Relaxed structures from a DFT study of these cases:
- MoO2Cl2 adsorbed on a full inhibitor layer of 3-hexyne (bound by hexyne + H* → C6H11*; 2.7 per nm²) on amorphous MoO3 with 4.1 OH per nm² (a model of molybdenum's native oxide)
- the reaction O-H* + MoO2Cl2 → O-MoO2Cl* + HCl at a full inhibitor layer of 3-hexyne (bound by hexyne + H* → C6H11*; 2.7 per nm²) on amorphous MoO3 with 4.1 OH per nm² (a model of molybdenum's native oxide)
- the reaction O-[C6H11]* + MoO2Cl2 → O-MoOCl2(O[C6H11])* at a full inhibitor layer of 3-hexyne (bound by hexyne + H* → C6H11*; 2.7 per nm²) on amorphous MoO3 with 4.1 OH per nm² (a model of molybdenum's native oxide)
- MoO2Cl2 adsorbed on a full inhibitor layer of 3-hexyne (bound by hexyne + H* → C6H11*; 2.7 per nm²), less one molecule per cell, on amorphous MoO3 with 4.1 OH per nm² (a model of molybdenum's native oxide)
- the reaction O-H* + MoO2Cl2 → O-MoO2Cl* + HCl at a full inhibitor layer of 3-hexyne (bound by hexyne + H* → C6H11*; 2.7 per nm²), less one molecule per cell, on amorphous MoO3 with 4.1 OH per nm² (a model of molybdenum's native oxide)
- the reaction O-[C6H11]* + MoO2Cl2 → O-MoO2Cl* + [C6H11]Cl at a full inhibitor layer of 3-hexyne (bound by hexyne + H* → C6H11*; 2.7 per nm²), less one molecule per cell, on amorphous MoO3 with 4.1 OH per nm² (a model of molybdenum's native oxide)

They can include metastable forms and reference structures, such as a clean host or a free molecule. Learned potentials proposed many of the starting structures, and made any amorphous part.

A slab (C12ClH25Mo25O77), relaxed in r2SCAN+rVV10 with the first 43 atoms held:
140
Lattice="13 0 0 -6.5 11.2583 0 0 0 30" pbc="T T F"
O -2.151 4.494 6
O -0.95 9.185 7.229
O 8.567 1.091 7.396
Mo -2.117 4.834 7.626
O -1.539 6.527 7.747
O 6.435 5.624 7.984
O 9.152 5.327 8.115
O -0.499 4.087 8.322
O 10.257 3.019 8.43
O 5.813 8.746 8.506
O 2.169 2.164 8.592
O 3.189 4.625 8.637
Mo -1.074 8.255 8.609
O 0.763 7.199 8.722
Mo 8.963 1.84 8.828
O 2.924 8.847 8.979
O 7.749 3.328 9.081
Mo 7.602 5.463 9.164
O -2.623 8.65 9.317
O 4.824 2.537 9.488
Mo 2.947 3.269 9.6
O 0.022 9.267 9.84
O 9.829 0.616 9.915
O -0.38 1.605 9.937
O 7.693 7.056 9.885
Mo 1.635 8.255 9.87
Mo -0.291 3.282 9.985
O -5.095 9.765 10.029
O 7.378 1.193 10.089
Mo 6.277 8.704 10.109
O -2.503 11.09 10.23
Mo 6.331 2.698 10.397
O 1.331 3.843 10.587
O 6.424 4.612 10.554
O -1.199 6.78 10.633
O 5.244 7.024 10.683
O 5.21 9.742 10.908
Mo -3.538 9.984 10.949
O 9.081 5.018 10.977
O -1.529 3.874 11.064
O 2.178 7.141 11.236
O 3.85 4.557 11.278
O 2.118 9.838 11.312
O 3.053 2.054 11.444
Mo 9.019 0.253 11.619
O 9.072 2.452 11.709
Mo 4.916 5.753 11.886
O -2.717 8.587 11.978
O 5.975 2.437 12.054
Mo 9.666 4.042 12.286
Mo -1.506 7.237 12.256
O -4.083 10.906 12.347
O 7.13 8.29 12.385
O 10.321 0.2 12.656
O 7.533 0.504 12.848
O 0.163 7.719 12.778
O -2.145 5.764 12.95
O 0.876 2.106 13
Mo 2.768 1.717 13.13
O 6.095 5.059 13.083
O 3.929 6.676 13.077
Mo 1.979 7.093 13.206
O 11.09 3.109 13.517
O 4.563 0.744 13.613
O 8.602 4.399 13.617
O 3.355 3.109 13.865
O 1.516 5.634 13.911
Mo 6.29 1.159 13.994
Mo 7.096 8.361 14.122
Mo -0.513 2.268 14.22
O -1.858 8.116 14.43
O 2.224 8.274 14.422
O 6.598 2.833 14.639
O 5.707 9.27 14.697
O 11.999 0.7 14.786
O 7.029 6.696 14.776
O -4.418 9.052 14.794
O 2.14 0.794 14.889
Mo 6.715 4.742 14.918
H 2.87 9.584 15.005
H -2.288 10.794 14.963
O 6.577 0.209 15.345
O 3.347 10.4 15.333
O 0.01 3.166 15.575
O 5.274 4.878 15.742
O -2.521 10.434 15.841
Mo -2.633 8.335 15.944
H -0.9 4.475 15.992
H 0.377 6.614 16.01
O -1.546 5.215 16.125
O 7.95 4.701 16.242
O -3.519 6.831 16.164
Mo 4.904 10.481 16.282
Mo -4.379 11.125 16.429
H 1.959 4.604 16.496
H 2.869 6.921 16.5
O -6.134 10.738 16.621
Mo 9.813 4.821 16.906
C 0.801 7.071 16.898
O 9.992 3.093 17.006
O -1.25 8.156 17.099
C 2.165 6.619 17.286
H 7.399 7.426 17.259
O 4.764 9.14 17.276
O 10.955 0.628 17.356
C 2.222 5.094 17.434
O -3.908 9.347 17.376
O 2.456 0.983 17.63
C 0.018 7.921 17.576
H 3.228 4.775 17.708
H 1.205 10.412 17.811
H 5.129 6.43 17.939
H -0.528 10.576 18.055
H 1.528 4.749 18.203
H 2.502 7.108 18.202
C 7.455 7.871 18.248
H 6.401 5.304 18.427
C -4.699 8.882 18.437
O 9.804 5.346 18.496
C 0.392 10.206 18.512
Mo 9.978 1.548 18.747
Cl 7.815 2.324 18.781
C 5.752 6.111 18.776
C 0.311 8.708 18.806
H 1.251 8.359 19.233
C 6.571 7.28 19.308
H -2.369 10.044 19.442
H 0.576 10.767 19.426
H 5.098 5.703 19.548
H -0.472 8.512 19.544
O 10.992 2.57 19.607
H -4.786 10.683 19.556
H 5.895 8.051 19.695
C -4.484 9.64 19.704
O 9.769 0.214 19.755
H 7.179 6.949 20.156
C -3.034 9.598 20.182
H -2.717 8.567 20.354
H -5.149 9.227 20.462
H -2.919 10.154 21.113

A molecule (C6ClH11), relaxed in r2SCAN+rVV10:
18
C6ClH11
H 1.199 0.38 -0.84
C -2.176 -0.856 -1.897
C -0.889 -1.267 -1.183
C -0.528 -0.373 -0.042
C 0.537 0.422 0.023
C 0.951 1.32 1.137
C 2.22 0.818 1.831
H -2.387 -1.536 -2.723
H -2.089 0.155 -2.298
H -3.025 -0.878 -1.214
H -0.051 -1.257 -1.884
H -0.989 -2.292 -0.813
H 1.137 2.322 0.736
H 0.141 1.411 1.862
H 2.532 1.506 2.618
H 3.045 0.721 1.122
H 2.049 -0.161 2.281
Cl -1.676 -0.434 1.284
